Relaxed point defects in InAlAg2O4 (P2/m)

Each is one defect in a periodic cell, named by the atoms that it adds and removes. Nearby atoms may have rearranged, and its site needn't be the most stable one. Unless it was free, the lattice is the bulk crystal's, which may come from another functional.

One O vacancy (Ag24Al12In12O47), relaxed in r2SCAN:
95
Lattice="7.2108 -6.1314 -6.2207 14.4215 0 -12.4414 8.9671 6.1314 6.1675" pbc="T T T"
Ag 20.709 -4.599 -15.563
Ag 23.424 -3.096 -15.597
O 23.235 -3.051 -13.504
O 17.868 -3.047 -13.453
O 26.306 -1.522 -13.502
O 20.849 -1.449 -13.407
In 19.81 -3.044 -12.468
Al 22.505 -1.523 -12.463
In 25.212 -0.008 -12.465
Al 17.119 -4.599 -12.445
In 14.42 -3.068 -12.412
Al 17.114 -1.525 -12.445
In 19.806 0.097 -12.239
O 24.141 -1.567 -11.474
O 27.147 -0.003 -11.473
O 16.365 0.064 -11.481
O 13.326 -4.599 -11.395
O 16.358 -3.053 -11.437
O 13.332 -1.535 -11.382
O 18.697 -1.533 -11.423
O 21.83 -0.009 -11.427
Ag 19.092 1.533 -9.729
Ag 16.213 0.03 -9.376
Ag 24.315 1.533 -9.361
Ag 10.835 -6.099 -9.319
Ag 13.517 -4.599 -9.295
Ag 10.835 -3.098 -9.319
Ag 16.211 -3.063 -9.34
Ag 13.492 -1.572 -9.28
Ag 18.898 -1.531 -9.348
Ag 10.814 -0.013 -9.327
Ag 21.655 -0.009 -9.335
Ag 21.655 3.075 -9.335
O 19.091 1.533 -7.388
O 19.095 -1.543 -7.281
O 16.024 -0.014 -7.284
O 13.667 1.533 -7.266
O 24.474 1.533 -7.275
O 24.477 4.611 -7.286
O 10.698 -3.151 -7.182
O 16.073 -3.069 -7.249
O 13.639 -1.617 -7.186
O 10.657 -0.019 -7.232
O 21.465 -0.006 -7.247
O 21.465 3.072 -7.247
Al 9.761 -4.599 -6.398
In 17.998 0.017 -6.34
Al 15.283 1.533 -6.266
Al 20.673 1.533 -6.28
In 17.998 3.048 -6.34
In 23.355 6.119 -6.269
Al 9.904 -1.541 -6.225
Al 15.295 -1.543 -6.242
In 7.209 0.002 -6.191
In 12.6 -0.022 -6.248
Al 20.687 4.588 -6.246
In 12.595 -3.163 -6.019
O 9.154 -3.13 -5.261
O 16.93 -1.498 -5.253
O 19.91 0.01 -5.271
O 16.907 1.533 -5.304
O 19.91 3.055 -5.271
O 6.119 -4.599 -5.2
O 6.121 -1.531 -5.161
O 11.487 -1.532 -5.202
O 9.147 -0.012 -5.216
O 14.536 0.006 -5.248
O 11.52 1.533 -5.231
O 14.536 3.06 -5.248
Ag 17.041 1.533 -3.235
Ag 17.102 4.578 -3.164
Ag 3.603 -3.052 -3.106
Ag 6.281 -1.494 -3.059
Ag 11.687 -1.535 -3.127
Ag 9 -0.002 -3.119
Ag 14.38 -0.002 -3.148
Ag 11.694 1.533 -3.141
Ag 14.38 3.068 -3.148
O 17.159 1.533 -1.155
O 11.869 1.533 -1.054
O 17.266 4.586 -1.065
O 8.862 0.004 -1.028
O 14.232 -0.007 -1.044
O 3.487 0.085 -0.961
O 6.487 1.533 -0.991
O 14.232 3.073 -1.044
Al 8.116 1.533 -0.019
Al 13.471 1.533 -0.045
In 10.79 3.074 -0.023
In 16.144 3.078 -0.048
Al 13.476 4.609 -0.025
O 9.73 1.533 0.997
O 7.408 3.074 1.014
O 12.726 3.069 0.968
Ag 9.891 4.619 3.057
